Relaxed crystal structures

AlCrF6 (R-3), relaxed in r2SCAN:
{"group": "R-3", "cell": {"a": 4.909, "c": 12.874}, "sites": [["Al", "3a", 0, 0, 0], ["Cr", "3b", 0, 0, 0.5], ["F", "18f", 0.3961, 0.0103, 0.2524]]}

PdAl2F8 (C2/m), relaxed in r2SCAN:
{"group": "C2/m", "cell": {"a": 7.11, "b": 6.981, "c": 6.018, "beta": 107.51}, "sites": [["Al", "4e", 0.25, 0.25, 0], ["Pd", "2d", 0.5, 0, 0.5], ["F", "8j", 0.3331, 0.203, 0.3085], ["F", "4i", 0.275, 0, -0.0624], ["F", "4g", 0, 0.2096, 0]]}

PdAlF6 (P-1), relaxed in r2SCAN:
{"group": "P-1", "cell": {"a": 5.332, "b": 5.255, "c": 5.19, "alpha": 55.81, "beta": 56.06, "gamma": 54.37}, "sites": [["Al", "1a", 0, 0, 0], ["Pd", "1h", 0.5, 0.5, 0.5], ["F", "2i", -0.2429, 0.0976, 0.3821], ["F", "2i", 0.3749, -0.235, 0.1031], ["F", "2i", 0.0805, 0.3633, -0.2196]]}

PdAl5F18 (P-1), relaxed in r2SCAN:
{"group": "P-1", "cell": {"a": 4.851, "b": 4.86, "c": 12.859, "alpha": 91.07, "beta": 89.56, "gamma": 120.1}, "sites": [["Pd", "1a", 0, 0, 0], ["Al", "1b", 0, 0, 0.5], ["Al", "2i", 0.6683, 0.3184, 0.1772], ["Al", "2i", 0.3323, 0.6576, 0.3379], ["F", "2i", 0.3417, 0.2833, 0.0955], ["F", "2i", 0.6869, 0.0172, 0.0937], ["F", "2i", 0.9443, 0.6177, 0.0956], ["F", "2i", 0.9957, 0.3818, 0.2593], ["F", "2i", 0.5968, 0.5829, 0.2581], ["F", "2i", 0.4002, 0.9859, 0.2561], ["F", "2i", 0.6667, 0.9234, 0.4186], ["F", "2i", 0.0743, 0.7378, 0.4186], ["F", "2i", 0.261, 0.3313, 0.4201]]}

PdAl4F15 (P-1), relaxed in r2SCAN:
{"group": "P-1", "cell": {"a": 4.916, "b": 5.087, "c": 17.761, "alpha": 93.82, "beta": 82.77, "gamma": 90.66}, "sites": [["Pd", "2i", 0.8081, 0.1777, 0.4015], ["Al", "1a", 0, 0, 0], ["Al", "1e", 0.5, 0.5, 0], ["Al", "2i", 0.4101, 0.5672, 0.1997], ["Al", "2i", 0.9097, 0.0675, 0.1979], ["Al", "2i", 0.3085, 0.6776, 0.3965], ["F", "2i", 0.2246, 0.2773, 0.9819], ["F", "2i", 0.7092, 0.222, 0.0161], ["F", "2i", 0.0439, 0.0383, 0.0992], ["F", "2i", 0.6363, 0.8421, 0.1797], ["F", "2i", 0.18, 0.2925, 0.2185], ["F", "2i", 0.1198, 0.7922, 0.2159], ["F", "2i", 0.6993, 0.3436, 0.1807], ["F", "2i", 0.3669, 0.5288, 0.0998], ["F", "2i", 0.4634, 0.6003, 0.2991], ["F", "2i", -0.0018, 0.5019, 0.3722], ["F", "2i", 0.6093, 0.8539, 0.4271], ["F", "2i", 0.433, 0.3912, 0.4286], ["F", "2i", 0.1825, 0.9684, 0.3669], ["F", "2i", 0.8791, 0.2456, 0.5078], ["F", "2i", 0.7446, 0.0979, 0.2953]]}

PdAl4F15 (C2/c), relaxed in r2SCAN:
{"group": "C2/c", "cell": {"a": 35.394, "b": 4.915, "c": 5.079, "beta": 93.37}, "sites": [["Pd", "4c", 0.25, 0.25, 0], ["Al", "8f", 0.0496, 0.2503, 0.7814], ["Al", "8f", 0.1485, 0.2492, 0.8443], ["F", "4e", 0, 0.8345, 0.25], ["F", "8f", 0.0411, 0.4649, 0.0609], ["F", "8f", 0.058, 0.0348, 0.5021], ["F", "8f", 0.0991, 0.3389, 0.8128], ["F", "8f", 0.139, 0.0306, 0.1192], ["F", "8f", 0.1578, 0.4714, 0.5705], ["F", "8f", 0.1973, 0.1361, 0.8691], ["F", "8f", 0.2307, 0.3848, 0.3196]]}

PdAl4F15 (C2), relaxed in r2SCAN:
{"group": "C2", "cell": {"a": 35.216, "b": 4.922, "c": 5.094, "beta": 93.86}, "sites": [["Pd", "4c", 0.0509, 0, 0.072], ["Al", "4c", 0.0497, 0.4978, 0.5713], ["Al", "4c", 0.1495, 0.5041, 0.6821], ["Al", "4c", 0.1517, 0.0023, 0.183], ["Al", "4c", 0.2494, 0.5013, 0.7497], ["F", "2a", 0, 0.1492, 0], ["F", "2b", 0, 0.3822, 0.5], ["F", "4c", 0.0349, 0.6442, 0.8592], ["F", "4c", 0.0376, 0.818, 0.3965], ["F", "4c", 0.0634, 0.1795, 0.7455], ["F", "4c", 0.0651, 0.3599, 0.2812], ["F", "4c", 0.0997, 0.6028, 0.6516], ["F", "4c", 0.1032, 0.877, 0.1506], ["F", "4c", 0.1414, 0.2232, 0.4542], ["F", "4c", 0.141, 0.2793, 0.9556], ["F", "4c", 0.1601, 0.7231, 0.4109], ["F", "4c", 0.1602, 0.7818, 0.9081], ["F", "4c", 0.1997, 0.4133, 0.7167], ["F", "4c", 0.2008, 0.092, 0.2161], ["F", "4c", 0.2414, 0.7197, 0.0265], ["F", "4c", 0.2414, 0.7835, 0.5254]]}
